Relaxed structures: F-43m ZnS(110) on Pnnm PtO2(010)

2 cells of ZnS(110) on 3 of PtO2(010), with [001] along [101]; the film is strained by +2.7% and +1.7% in the plane and −1.5% along its normal. The learned potential PET-MAD placed the film on the substrate, for up to three pairs of terminations. DFT then relaxed up to 6 Å on each side of the interface, with the rest of the substrate held and the rest of the film rigid, and the same atoms of each slab alone.

The interface (60 O, 30 Pt, 20 S and 20 Zn atoms), relaxed in r2SCAN+rVV10:
130
Lattice="3.1543 4.5014 0 -6.3087 4.5014 0 0 0 53.76" pbc="T T F"
O -3.156 2.664 6.793
O -0.002 2.664 6.793
O -3.156 7.165 6.793
Pt -1.58 2.214 7.882
Pt -4.734 6.716 7.882
Pt -1.58 6.716 7.882
O -4.733 3.914 8.93
O -1.579 3.913 8.93
O 1.575 3.914 8.93
O -0.003 1.612 8.965
O -3.157 6.113 8.965
O -0.003 6.113 8.965
Pt -0.002 0.003 10.096
Pt -3.156 4.504 10.096
Pt -0.002 4.504 10.096
O -4.733 5.134 11.179
O -1.579 5.134 11.179
O 1.576 5.134 11.179
O -3.155 2.891 11.265
O 0 2.891 11.265
O -3.155 7.392 11.265
Pt -1.577 2.251 12.341
Pt 1.577 2.251 12.341
Pt -1.577 6.752 12.341
O 0 1.622 13.426
O -3.154 6.123 13.426
O 0 6.123 13.426
O -4.731 3.872 13.519
O -1.577 3.872 13.519
O 1.577 3.872 13.519
Pt 0 0 14.604
Pt -3.154 4.501 14.604
Pt 0 4.501 14.604
O -4.732 5.131 15.688
O -1.577 5.131 15.688
O 1.577 5.131 15.688
O -3.154 2.88 15.782
O 0 2.88 15.782
O -3.154 7.381 15.782
Pt -1.577 2.251 16.866
Pt 1.577 2.251 16.866
Pt -1.577 6.752 16.866
O 0 1.622 17.951
O -4.731 3.872 18.044
O -1.577 3.872 18.044
O 1.577 3.872 18.044
O -3.154 6.123 17.951
O 0 6.123 17.951
Pt 0 0 19.129
Pt -3.154 4.501 19.129
Pt 0 4.501 19.129
O -4.732 5.131 20.213
O -1.577 5.131 20.213
O 1.577 5.131 20.213
O -3.154 2.88 20.306
O 0 2.88 20.306
O -3.154 7.381 20.306
Pt -1.577 2.251 21.391
Pt 1.577 2.251 21.391
Pt -1.577 6.752 21.391
O 0 1.622 22.476
O -3.154 6.123 22.476
O 0 6.123 22.476
O -4.731 3.872 22.569
O -1.577 3.872 22.569
O 1.577 3.872 22.569
Pt -0.001 0 23.646
Pt -3.155 4.511 23.644
Pt 0.004 4.496 23.644
O -1.573 5.149 24.717
O 1.575 5.126 24.704
O -4.731 5.15 24.726
O -3.164 2.896 24.81
O 0.035 2.887 24.823
O -3.167 7.399 24.835
Pt -1.579 2.236 25.865
Pt -4.711 6.769 25.925
Pt -1.578 6.764 25.9
O 0.007 1.599 26.93
O -0.008 6.129 26.898
O -3.131 6.08 27.007
O -1.526 3.744 27.097
O -4.719 3.85 27.078
O 1.636 3.855 27.19
Pt -3.112 4.353 28.175
Pt 0.011 4.38 28.226
Pt -6.231 4.553 28.239
O -1.579 5.067 29.143
O -4.642 5.362 29.169
O 1.168 5.682 29.303
Zn 0.94 2.634 29.668
S -2.783 2.537 29.754
S -3.232 8.019 30.265
Zn -1.844 6.298 30.5
S 0.229 2.574 31.949
Zn -5.314 4.886 31.884
Zn -2.016 2.874 32.023
S -2.941 4.974 32.09
Zn 1.062 3.788 33.781
S 0.253 6.03 33.751
S -2.908 8.285 33.834
Zn -2.089 6.111 33.909
Zn -2.11 2.678 35.689
S 0.244 2.651 35.69
Zn -5.264 4.929 35.689
S -2.91 4.902 35.69
Zn 1.044 3.803 37.561
S 0.244 6.027 37.561
Zn -2.11 6.054 37.561
S -2.91 8.278 37.561
Zn -2.11 2.678 39.432
S 0.244 2.651 39.432
Zn -5.264 4.929 39.432
S -2.91 4.902 39.432
Zn 1.044 3.803 41.303
S 0.244 6.027 41.303
Zn -2.11 6.054 41.303
S -2.91 8.278 41.303
Zn -2.105 2.684 43.149
Zn -5.26 4.935 43.149
S 0.254 2.663 43.189
S -2.9 4.914 43.189
S 0.246 6.03 45.039
S -2.908 8.281 45.039
Zn 1.046 3.808 45.116
Zn -2.108 6.058 45.116
Zn -1.895 2.999 46.461
Zn -5.049 5.25 46.461
S 0.284 2.715 47.003
S -2.87 4.966 47.003

The strained slab of F-43m ZnS(110) alone (20 S and 20 Zn atoms), relaxed in r2SCAN+rVV10:
40
Lattice="3.1543 4.5014 0 -6.3087 4.5014 0 0 0 30.24" pbc="T T F"
S 0.317 6.172 6.614
S -2.836 8.424 6.613
Zn 1.295 4.206 7.154
Zn -1.86 6.459 7.154
Zn -2.074 2.765 8.501
Zn -5.229 5.015 8.501
S 0.28 2.736 8.581
S -2.875 4.987 8.582
S 0.289 6.123 10.429
S -2.866 8.373 10.43
Zn 1.084 3.894 10.468
Zn -2.07 6.145 10.468
S 0.278 2.732 12.314
Zn -2.077 2.759 12.314
Zn -5.231 5.009 12.314
S -2.876 4.982 12.314
Zn 1.078 3.884 14.185
Zn -2.077 6.135 14.185
S 0.278 6.108 14.185
S -2.876 8.358 14.185
S 0.278 2.732 16.056
Zn -2.077 2.759 16.056
Zn -5.231 5.009 16.056
S -2.876 4.982 16.056
Zn 1.078 3.884 17.927
Zn -2.077 6.135 17.927
S 0.278 6.108 17.927
S -2.876 8.358 17.927
S 0.288 2.744 19.814
Zn -2.072 2.765 19.773
Zn -5.226 5.016 19.773
S -2.866 4.994 19.814
Zn 1.08 3.888 21.741
Zn -2.075 6.139 21.741
S 0.279 6.111 21.664
S -2.875 8.362 21.664
Zn -1.861 3.079 23.086
Zn -5.015 5.33 23.086
S 0.318 2.796 23.627
S -2.837 5.047 23.627
